Relaxed structures from a DFT study of interstitial H near the interface of Si3N4 on Si(001)

They can include metastable forms and reference structures, such as a clean host or a free molecule. Learned potentials proposed many of the starting structures, and made any amorphous part.

A periodic cell (H19N72Si163, charge -1), relaxed in r2SCAN:
254
Lattice="11.5491 0 0 0 11.5491 0 0.5542 0.4135 28.1478" pbc="T T T"
H 7.16 2.559 0.003
N 6.827 3.527 0.026
N 11.277 4.968 0.034
Si 6.566 8.954 0.035
N 6.574 10.644 0.111
N 4.186 0.25 0.545
H 1.133 2.03 0.514
N 4.077 4.094 0.536
H 0.203 5.731 0.505
Si 9.759 0.444 0.771
Si 9.861 4.527 0.972
Si 9.72 8.442 0.956
Si 2.553 0.08 1.172
Si 5.652 3.856 1.247
Si 2.448 4.079 1.293
Si 2.858 7.906 1.408
Si 5.666 11.449 1.394
Si 5.241 7.886 1.581
Si 9.94 2.364 2.225
Si 9.785 6.382 2.37
Si 9.655 10.205 2.459
Si 5.986 1.956 2.583
Si 2.251 2.082 2.55
Si 5.921 5.868 2.559
Si 2.253 5.988 2.628
Si 2.204 9.817 2.623
Si 5.753 9.738 2.941
Si 8.028 2.186 3.737
Si 0.218 2.214 3.756
Si 0.179 6.147 3.764
Si 7.912 6.106 3.804
Si 0.113 9.949 3.775
Si 4.089 2.014 3.994
Si 7.861 9.896 3.958
Si 4.086 5.942 4.053
Si 3.889 9.833 4.253
Si 7.941 4.116 5.125
Si 0.189 4.158 5.11
Si 0.178 0.3 5.184
Si 7.907 0.313 5.241
Si 0.168 8.013 5.182
Si 4.06 3.986 5.308
Si 7.881 7.948 5.268
Si 4.021 7.843 5.432
Si 4.011 0.234 5.487
Si 9.84 4.108 6.525
Si 9.828 0.241 6.607
Si 2.071 4.08 6.564
Si 6.031 4.074 6.572
Si 2.036 7.912 6.642
Si 9.822 7.934 6.592
Si 2.02 0.255 6.688
Si 6.018 0.255 6.688
Si 5.992 7.933 6.674
Si 9.824 2.204 7.93
Si 9.822 5.999 7.946
Si 2.046 2.201 7.989
Si 5.996 2.2 7.999
Si 2.064 5.978 7.964
Si 5.982 5.979 7.97
Si 2.074 9.829 7.994
Si 5.999 9.845 8.017
Si 9.816 9.839 7.978
Si 4.016 2.192 9.299
Si 7.925 2.194 9.334
Si 4.018 5.993 9.291
Si 7.898 5.987 9.324
Si 11.721 5.971 9.344
Si 4.028 9.818 9.32
Si 11.698 2.191 9.359
Si 7.904 9.808 9.375
Si 11.727 9.795 9.372
Si 4.022 0.225 10.606
Si 7.906 0.237 10.635
Si 11.723 0.219 10.644
Si 4.005 4.104 10.685
Si 7.891 4.106 10.729
Si 4.02 7.88 10.703
Si 7.878 7.86 10.745
Si 11.724 4.098 10.751
Si 11.733 7.853 10.753
Si 5.953 0.253 11.934
Si 2.111 0.232 11.969
Si 5.919 4.109 12.048
Si 9.81 11.704 11.988
Si 2.119 4.103 12.103
Si 9.806 4.097 12.101
Si 9.802 7.807 12.112
Si 2.125 7.853 12.126
Si 5.922 7.853 12.104
Si 9.812 2.086 13.281
Si 5.883 2.15 13.322
Si 2.077 9.875 13.333
Si 5.978 9.892 13.279
Si 2.149 2.125 13.362
Si 9.8 9.777 13.359
Si 2.145 5.949 13.607
Si 5.883 5.931 13.563
Si 9.806 5.939 13.6
Si 7.854 2.03 14.532
Si 11.732 2.031 14.601
Si 4.049 10.027 14.575
Si 7.864 9.744 14.676
Si 11.711 9.783 14.715
Si 4.027 2.202 14.799
Si 7.811 5.851 14.922
Si 11.765 5.929 14.99
Si 4.03 5.931 15.119
Si 7.851 11.721 15.919
Si 4.124 8.221 15.972
Si 11.641 11.725 16.021
Si 4.013 0.28 16.127
Si 7.866 3.746 16.081
Si 11.717 3.793 16.102
Si 7.769 7.869 16.145
Si 11.841 7.978 16.243
Si 3.997 3.801 16.583
H 9.61 9.783 17.131
Si 9.681 0.67 17.288
Si 9.794 3.147 17.28
Si 9.74 8.294 17.3
Si 2.361 8.662 17.394
Si 6.03 11.692 17.381
Si 1.991 11.771 17.399
Si 5.906 8.521 17.469
Si 6.174 3.208 17.644
Si 1.806 3.291 17.728
N 6.074 10.126 18.179
N 2.108 10.226 18.251
N 6.287 1.537 18.444
N 1.625 1.622 18.475
N 2.772 7.409 18.538
N 5.651 7.361 18.737
H 6.395 6.674 18.831
N 9.802 3.98 18.868
N 6.652 4.314 18.948
N 1.335 4.503 18.931
H 11.587 7.157 18.883
H 6.804 10.091 18.903
N 4.02 5.068 19.421
Si 4.179 6.802 19.406
N 11.127 9.86 19.43
Si 9.921 11.124 19.402
Si 1.355 7.303 19.531
Si 9.819 8.681 19.608
Si 8.226 4.037 19.675
Si 11.33 4.223 19.752
Si 1.24 10.117 19.784
Si 0.778 1.341 20.044
N 8.745 10.041 20.117
N 10.666 0.836 20.229
Si 6.421 1.655 20.208
Si 5.367 4.27 20.189
Si 2.472 4.861 20.255
H 10.046 1.614 20.429
N 1.634 8.702 20.543
N 7.83 2.583 20.607
N 0.497 2.898 20.642
N 5.106 2.668 20.685
N 1.743 6.298 20.802
H 4.025 10.225 20.83
N 1.588 11.504 20.785
N 9.289 7.717 20.964
H 6.109 8.616 21.023
N 8.389 5.009 21.09
N 4.156 7.129 21.177
N 10.951 5.042 21.255
N 5.992 0.518 21.479
Si 2.579 7.683 21.522
H 6.512 5.754 21.618
Si 8.338 9.162 21.587
N 5.773 5.064 21.667
Si 9.595 6.112 21.676
N 6.613 9.173 21.711
N 3.088 4.328 21.793
N 3.994 10.344 21.844
Si 8.304 3.547 21.999
Si 11.253 3.465 22.04
Si 4.884 1.751 22.139
Si 4.273 5.657 22.223
Si 2.656 11.415 22.201
N 3.172 1.518 22.338
Si 5.7 10.529 22.272
N 9.792 2.742 22.373
H 11.611 8.729 22.525
H 10.949 11.514 22.711
Si 2.502 3.054 22.818
N 11.308 7.913 23.046
N 2.413 7.979 23.114
N 0.824 3.022 23.196
N 8.938 9.47 23.217
N 9.285 6.371 23.403
N 8 3.762 23.708
N 2.067 10.721 23.728
N 10.845 11.437 23.723
N 8.225 0.905 23.828
N 5.454 1.997 23.784
Si 9.812 8.028 23.821
Si 9.124 2.373 23.906
N 4.204 5.877 23.923
Si 1.101 7.342 23.937
N 6.051 10.784 23.982
N 1.342 5.713 24.136
Si 9.2 11.021 24.144
N 3.099 3.46 24.343
H 4.433 7.858 24.282
Si 2.661 9.168 24.294
Si 6.594 0.847 24.418
Si 8.396 5.283 24.479
H 0.635 5.22 24.709
N 4.301 8.788 24.674
Si 0.748 11.424 24.66
Si 12.006 2.708 24.832
Si 2.807 5.109 24.776
N 7.039 6.253 24.87
Si 4.478 2.749 25.05
Si 5.493 5.577 25.012
N 10.293 2.481 25.076
N 1.323 1.346 25.299
N 1.403 8.37 25.315
Si 5.56 9.731 25.276
N 10.081 8.341 25.54
N 5.267 4.073 25.797
N 8.802 10.792 25.825
N 12.012 4.036 25.917
N 9.134 4.863 26.003
N 11.854 10.652 26.084
N 6.595 0.984 26.161
N 3.916 1.644 26.248
Si 10.369 3.725 26.242
Si 11.652 8.97 26.239
N 6.978 8.806 26.268
Si 8.813 9.183 26.339
Si 6.749 7.041 26.421
N 2.837 5.14 26.513
N 5.173 6.484 26.526
N 4.783 10.538 26.529
Si 2.259 1.453 26.729
Si 5.06 0.606 26.976
H 4.017 10.04 26.962
Si 8.028 11.918 27.006
Si 4.46 5.016 27.08
Si 1.505 4.396 27.387
H 10.244 3.281 27.631
N 1.583 2.683 27.687
Si 8.567 5.056 27.662
N 7.763 6.556 27.676
Si 12.022 10.992 27.777
N 9.084 1.292 27.863
N 2.121 11.665 27.887
N 11.597 9.199 28
H 8.358 7.284 28.058
H 2.983 8.348 28.129
N 8.841 8.981 28.052

A periodic cell (H19N72Si163, net moment 1 μB), relaxed in r2SCAN:
254
Lattice="11.5491 0 0 0 11.5491 0 0.5542 0.4135 28.1478" pbc="T T T"
N 6.862 3.545 0.018
Si 6.557 8.98 0.022
N 11.384 5.053 0.108
N 6.596 10.67 0.125
N 4.047 4.001 0.454
N 4.247 0.322 0.584
Si 9.752 0.514 0.755
Si 9.721 8.207 0.836
H 0.328 9.83 0.84
Si 9.921 4.55 0.954
Si 2.489 3.555 1.151
Si 5.646 3.836 1.201
Si 2.657 0.09 1.269
Si 2.808 7.787 1.308
Si 5.715 11.456 1.419
Si 5.209 7.87 1.535
Si 9.955 2.38 2.256
Si 2.101 5.732 2.323
Si 9.721 10.063 2.365
Si 5.87 5.838 2.508
Si 9.707 6.32 2.459
Si 6.016 1.963 2.587
Si 2.199 9.71 2.558
Si 2.307 1.9 2.727
Si 5.75 9.7 2.923
Si 0.17 6.055 3.704
Si 0.13 9.877 3.75
Si 0.218 2.163 3.792
Si 8.041 2.191 3.755
Si 7.827 6.034 3.822
Si 3.946 5.803 3.878
Si 7.894 9.835 3.879
Si 4.177 1.974 4.078
Si 3.869 9.762 4.21
Si 0.188 4.119 5.128
Si 0.175 7.935 5.147
Si 0.169 0.224 5.186
Si 7.925 0.253 5.195
Si 7.915 4.082 5.17
Si 7.859 7.908 5.242
Si 4.055 3.968 5.313
Si 3.96 7.725 5.313
Si 4.021 0.142 5.49
Si 9.834 4.075 6.534
Si 9.819 0.19 6.597
Si 2.07 4.041 6.573
Si 6.012 4.047 6.594
Si 2.031 7.855 6.611
Si 5.936 7.859 6.601
Si 9.814 7.873 6.553
Si 2.023 0.208 6.678
Si 6.036 0.186 6.666
Si 9.815 2.158 7.922
Si 9.818 5.967 7.947
Si 5.983 2.142 7.979
Si 2.042 2.155 7.984
Si 2.061 5.945 7.964
Si 5.974 5.954 7.971
Si 2.07 9.777 7.972
Si 5.976 9.77 7.977
Si 9.81 9.782 7.953
Si 4.012 2.151 9.292
Si 7.911 2.159 9.32
Si 11.691 2.157 9.35
Si 11.718 5.946 9.342
Si 4.012 5.969 9.291
Si 7.893 5.963 9.322
Si 4.021 9.783 9.305
Si 7.888 9.75 9.342
Si 11.72 9.755 9.352
Si 4.014 0.19 10.598
Si 7.891 0.192 10.606
Si 11.716 0.183 10.627
Si 4.002 4.073 10.674
Si 7.881 4.075 10.718
Si 11.718 4.069 10.741
Si 7.875 7.832 10.747
Si 4.015 7.857 10.701
Si 11.73 7.83 10.751
Si 5.948 0.229 11.923
Si 2.102 0.21 11.959
Si 5.913 4.091 12.043
Si 9.799 11.678 11.968
Si 2.115 4.084 12.093
Si 9.8 4.078 12.092
Si 2.121 7.839 12.125
Si 5.917 7.837 12.102
Si 9.8 7.792 12.113
Si 5.879 2.132 13.313
Si 9.806 2.065 13.267
Si 2.072 9.863 13.332
Si 5.972 9.877 13.278
Si 2.145 2.109 13.352
Si 9.796 9.766 13.356
Si 2.142 5.935 13.601
Si 5.878 5.918 13.56
Si 9.804 5.922 13.596
Si 7.851 2.023 14.527
Si 11.727 2.027 14.594
Si 4.043 10.027 14.575
Si 7.859 9.742 14.674
Si 11.708 9.785 14.716
Si 4.022 2.194 14.793
Si 7.809 5.847 14.919
Si 11.765 5.926 14.99
Si 4.023 5.929 15.119
Si 7.847 11.722 15.92
Si 4.113 8.226 15.975
Si 11.642 11.73 16.023
Si 4.008 0.282 16.132
Si 7.866 3.743 16.077
Si 11.719 3.79 16.101
Si 7.768 7.869 16.14
Si 11.84 7.983 16.243
Si 3.992 3.802 16.578
H 9.616 9.793 17.113
Si 9.681 0.68 17.28
Si 9.796 3.152 17.282
Si 9.739 8.305 17.297
Si 2.353 8.686 17.404
Si 6.027 11.697 17.388
Si 1.986 11.788 17.414
Si 5.904 8.527 17.462
Si 6.171 3.21 17.642
Si 1.804 3.298 17.743
N 6.073 10.128 18.177
N 2.1 10.251 18.273
N 6.282 1.544 18.454
N 1.624 1.632 18.501
N 2.765 7.427 18.541
N 5.65 7.364 18.725
H 6.383 6.664 18.803
N 9.807 3.985 18.875
N 6.649 4.326 18.941
N 1.332 4.516 18.944
H 11.579 7.17 18.897
H 6.802 10.092 18.902
N 4.015 5.091 19.432
Si 4.175 6.824 19.397
N 11.118 9.894 19.449
Si 9.916 11.161 19.398
Si 1.35 7.323 19.537
Si 9.803 8.718 19.6
Si 8.226 4.056 19.67
Si 11.33 4.237 19.769
Si 1.232 10.15 19.81
Si 0.776 1.359 20.077
N 8.721 10.082 20.089
N 10.658 0.875 20.222
Si 6.413 1.677 20.218
Si 5.368 4.292 20.183
Si 2.469 4.883 20.265
H 10.04 1.656 20.415
N 1.628 8.724 20.542
N 7.821 2.612 20.617
N 5.096 2.695 20.69
N 0.51 2.921 20.674
N 1.75 6.327 20.814
N 1.574 11.525 20.849
H 3.955 10.27 20.918
N 9.267 7.762 20.959
N 8.394 5.042 21.076
H 6.084 8.645 21.068
N 4.162 7.171 21.169
N 10.951 5.062 21.273
N 5.978 0.553 21.501
Si 2.585 7.725 21.521
H 6.521 5.781 21.598
Si 8.323 9.23 21.572
N 5.779 5.094 21.659
Si 9.591 6.155 21.668
N 6.599 9.224 21.73
N 3.09 4.363 21.811
N 3.963 10.4 21.931
Si 8.301 3.587 21.994
Si 11.253 3.481 22.062
Si 4.878 1.791 22.152
Si 4.284 5.702 22.2
Si 5.682 10.572 22.304
Si 2.625 11.47 22.302
N 3.167 1.569 22.388
N 9.785 2.773 22.386
H 11.585 8.736 22.41
Si 2.5 3.103 22.847
N 11.286 7.954 22.982
H 11.158 11.388 22.988
N 2.407 8.081 23.1
N 0.819 3.008 23.237
N 8.962 9.571 23.18
N 9.269 6.429 23.387
N 7.994 3.818 23.705
N 5.46 2.055 23.799
Si 9.802 8.106 23.782
N 8.235 0.942 23.851
Si 9.103 2.42 23.909
N 4.206 5.963 23.897
Si 1.079 7.42 23.883
N 2.082 10.833 23.898
N 1.344 5.774 24.04
N 6.041 10.835 24.01
N 10.919 11.438 23.977
Si 9.224 11.066 24.191
H 4.426 7.935 24.295
Si 2.639 9.222 24.337
Si 6.598 0.891 24.434
N 3.082 3.539 24.38
H 0.583 5.251 24.46
Si 8.384 5.35 24.46
Si 2.81 5.22 24.727
N 4.277 8.841 24.729
Si 11.981 2.703 24.864
N 7.037 6.331 24.868
Si 4.5 2.84 25.045
Si 5.486 5.682 24.997
Si 0.799 11.441 24.985
N 10.269 2.511 25.086
N 1.366 8.396 25.282
Si 5.535 9.797 25.306
N 10.052 8.418 25.472
N 1.265 1.457 25.635
N 5.249 4.185 25.776
N 11.957 4.079 25.898
N 8.799 10.842 25.862
N 9.117 4.917 25.993
N 6.601 1.039 26.177
Si 10.309 3.755 26.235
N 3.973 1.804 26.306
N 6.955 8.868 26.274
Si 8.814 9.219 26.326
Si 6.751 7.106 26.425
Si 11.661 8.845 26.351
N 11.977 10.566 26.42
N 2.8 5.385 26.46
N 5.171 6.566 26.54
N 4.754 10.635 26.545
Si 2.375 1.848 26.944
Si 8.021 0.408 27.016
Si 5.068 0.694 27.002
Si 4.431 5.109 27.049
H 4.004 10.128 26.994
Si 1.399 4.642 27.158
H 10.223 3.309 27.63
Si 8.573 5.107 27.659
N 7.752 6.589 27.677
N 9.045 1.358 27.893
N 2.082 3.285 27.948
N 11.476 8.25 27.897
N 2.191 0.542 28.027
H 2.995 8.38 28.023
N 8.817 8.992 28.039
Si 0.652 11.302 27.982
H 7.759 2.991 28.122
H 11.885 6.504 28.12
H 8.336 7.324 28.064

A periodic cell (H19N72Si163, net moment 1 μB), relaxed in r2SCAN:
254
Lattice="11.5491 0 0 0 11.5491 0 0.5542 0.4135 28.1478" pbc="T T T"
H 7.213 2.568 -0.003
N 6.876 3.535 0.046
Si 6.57 8.95 0.037
N 11.412 5.045 0.079
N 6.564 10.639 0.119
H 0.178 5.986 0.288
N 4.041 3.931 0.463
N 4.16 0.217 0.568
Si 9.752 0.276 0.671
Si 9.919 4.656 0.965
Si 9.732 8.476 0.96
Si 2.482 3.456 1.144
Si 5.642 3.807 1.221
Si 2.55 11.511 1.235
H 10.449 1.506 1.325
Si 2.821 7.727 1.329
Si 5.649 11.415 1.41
Si 5.217 7.838 1.544
Si 2.131 5.669 2.352
Si 9.774 6.447 2.387
Si 9.92 2.785 2.538
Si 5.886 5.815 2.516
Si 9.649 10.222 2.482
Si 5.973 1.924 2.582
Si 2.174 9.638 2.582
Si 2.255 1.804 2.702
Si 5.72 9.682 2.928
Si 0.189 6.072 3.709
Si 7.977 2.194 3.781
Si 7.877 6.06 3.776
Si 0.113 9.91 3.771
Si 0.233 2.203 3.857
Si 3.968 5.783 3.898
Si 7.83 9.867 3.944
Si 4.129 1.946 4.065
Si 3.848 9.744 4.227
Si 7.915 4.111 5.15
Si 0.171 7.947 5.146
Si 0.164 0.243 5.209
Si 7.888 0.276 5.241
Si 0.2 4.155 5.153
Si 7.855 7.904 5.24
Si 4.044 3.943 5.32
Si 3.951 7.712 5.329
Si 4.001 0.134 5.5
Si 9.827 4.076 6.529
Si 9.807 0.195 6.613
Si 2.077 4.061 6.604
Si 6.007 4.063 6.593
Si 2.023 7.864 6.624
Si 5.933 7.856 6.607
Si 9.81 7.874 6.557
Si 2.012 0.217 6.702
Si 6.005 0.202 6.698
Si 9.81 2.168 7.928
Si 9.808 5.965 7.947
Si 2.043 2.167 8.002
Si 5.972 2.165 7.992
Si 2.061 5.96 7.987
Si 5.956 5.959 7.982
Si 2.067 9.782 7.987
Si 5.967 9.77 7.984
Si 9.803 9.781 7.959
Si 4.008 2.163 9.309
Si 7.907 2.162 9.324
Si 11.708 5.947 9.348
Si 4.007 5.985 9.313
Si 7.884 5.964 9.323
Si 4.017 9.785 9.319
Si 7.882 9.751 9.347
Si 11.686 2.161 9.358
Si 11.714 9.755 9.36
Si 4.016 0.194 10.608
Si 7.889 0.194 10.609
Si 11.714 0.185 10.633
Si 3.997 4.083 10.689
Si 7.878 4.078 10.722
Si 11.714 4.072 10.749
Si 7.868 7.831 10.75
Si 4.012 7.865 10.723
Si 11.723 7.829 10.757
Si 5.95 0.229 11.931
Si 2.101 0.21 11.965
Si 5.913 4.093 12.05
Si 9.796 11.678 11.972
Si 2.109 4.088 12.104
Si 9.795 4.078 12.097
Si 2.113 7.842 12.135
Si 5.918 7.838 12.115
Si 9.793 7.791 12.116
Si 5.882 2.133 13.318
Si 9.804 2.064 13.271
Si 2.069 9.864 13.341
Si 5.978 9.878 13.287
Si 2.144 2.108 13.358
Si 9.794 9.765 13.36
Si 2.138 5.937 13.608
Si 5.88 5.917 13.567
Si 9.8 5.923 13.599
Si 7.853 2.021 14.533
Si 11.726 2.024 14.597
Si 4.045 10.024 14.577
Si 7.863 9.741 14.683
Si 11.704 9.782 14.721
Si 4.025 2.193 14.794
Si 7.809 5.846 14.925
Si 11.761 5.926 14.992
Si 4.025 5.927 15.12
Si 7.851 11.72 15.928
Si 4.123 8.22 15.975
Si 11.64 11.726 16.026
Si 4.014 0.281 16.13
Si 7.871 3.742 16.08
Si 11.72 3.79 16.099
Si 7.771 7.866 16.149
Si 11.839 7.978 16.248
Si 3.999 3.803 16.574
H 9.609 9.786 17.141
Si 9.683 0.678 17.29
Si 9.801 3.15 17.283
Si 9.74 8.297 17.308
Si 2.361 8.673 17.396
Si 6.03 11.696 17.389
Si 1.993 11.782 17.401
Si 5.909 8.527 17.467
Si 6.177 3.213 17.642
Si 1.813 3.302 17.731
N 6.074 10.129 18.186
N 2.113 10.24 18.259
N 6.286 1.545 18.454
N 1.631 1.634 18.484
N 2.776 7.423 18.546
N 5.661 7.368 18.739
H 6.392 6.664 18.805
N 9.815 3.99 18.875
N 6.66 4.328 18.945
N 1.344 4.516 18.94
H 11.586 7.166 18.901
H 6.812 10.093 18.901
N 4.027 5.087 19.435
Si 4.186 6.82 19.402
N 11.133 9.882 19.442
Si 9.93 11.148 19.404
Si 1.359 7.319 19.536
Si 9.825 8.703 19.612
Si 8.236 4.057 19.669
Si 11.341 4.239 19.759
Si 1.247 10.138 19.789
Si 0.788 1.357 20.05
N 8.751 10.067 20.122
N 10.674 0.859 20.233
Si 6.427 1.676 20.212
Si 5.381 4.291 20.186
Si 2.48 4.88 20.262
H 10.054 1.644 20.403
N 1.637 8.721 20.545
N 7.836 2.608 20.611
N 5.115 2.694 20.697
N 0.514 2.915 20.659
N 1.756 6.321 20.815
N 1.597 11.523 20.804
H 4.02 10.246 20.854
N 9.302 7.747 20.983
H 6.135 8.648 21.036
N 8.401 5.037 21.085
N 4.17 7.159 21.178
N 10.962 5.056 21.271
N 6.003 0.549 21.5
Si 2.593 7.714 21.518
H 6.524 5.784 21.604
Si 8.356 9.202 21.595
N 5.791 5.088 21.667
Si 9.604 6.137 21.678
N 6.63 9.203 21.734
N 3.097 4.358 21.812
N 4 10.379 21.867
Si 11.258 3.475 22.046
Si 8.307 3.577 21.992
Si 4.894 1.783 22.15
Si 4.292 5.689 22.209
Si 2.665 11.455 22.218
Si 5.71 10.558 22.282
N 3.18 1.558 22.359
N 9.792 2.767 22.383
H 11.604 8.738 22.469
Si 2.51 3.088 22.833
H 11.03 11.574 22.788
N 11.316 7.95 23.039
N 2.424 8.053 23.105
N 0.825 3.018 23.22
N 8.976 9.524 23.225
N 9.295 6.4 23.413
N 7.995 3.794 23.706
N 8.229 0.928 23.847
N 5.449 2.021 23.81
Si 9.826 8.065 23.819
N 2.111 10.811 23.791
N 10.901 11.515 23.799
Si 9.109 2.4 23.902
N 4.223 5.928 23.914
Si 1.116 7.395 23.911
N 6.058 10.81 23.994
N 1.362 5.752 24.073
H 4.45 7.902 24.242
Si 9.239 11.066 24.165
Si 2.677 9.217 24.308
Si 6.596 0.868 24.433
N 3.088 3.507 24.373
H 0.598 5.244 24.51
Si 8.395 5.312 24.474
Si 2.83 5.181 24.739
N 4.313 8.806 24.686
Si 11.981 2.718 24.843
Si 0.815 11.512 24.752
N 7.046 6.288 24.881
Si 5.5 5.622 25.014
N 10.273 2.491 25.081
Si 4.474 2.779 25.065
N 1.425 8.376 25.314
Si 5.565 9.758 25.279
N 1.291 1.456 25.532
N 10.101 8.369 25.544
N 5.245 4.122 25.791
N 8.824 10.823 25.844
N 11.944 4.06 25.908
N 9.115 4.871 26.011
N 11.93 10.647 26.106
N 6.587 0.997 26.18
Si 11.679 8.974 26.238
N 3.93 1.713 26.308
Si 10.303 3.704 26.259
N 6.991 8.832 26.273
Si 8.83 9.21 26.343
Si 6.767 7.071 26.434
N 2.816 5.32 26.48
N 4.76 10.565 26.518
N 5.194 6.507 26.563
Si 2.31 1.698 26.934
Si 5.045 0.621 26.996
H 4.049 10.023 26.99
Si 8.012 11.926 27.018
Si 4.444 5.051 27.066
Si 1.419 4.56 27.156
H 10.248 3.268 27.656
Si 8.584 5.091 27.674
N 7.788 6.586 27.681
Si 12.043 10.99 27.774
N 9.069 1.3 27.884
N 2.061 3.166 27.935
H 2.994 8.329 28.046
N 11.631 9.186 28.004
N 2.043 11.858 27.987
H 8.38 7.315 28.07
N 8.855 9.003 28.054
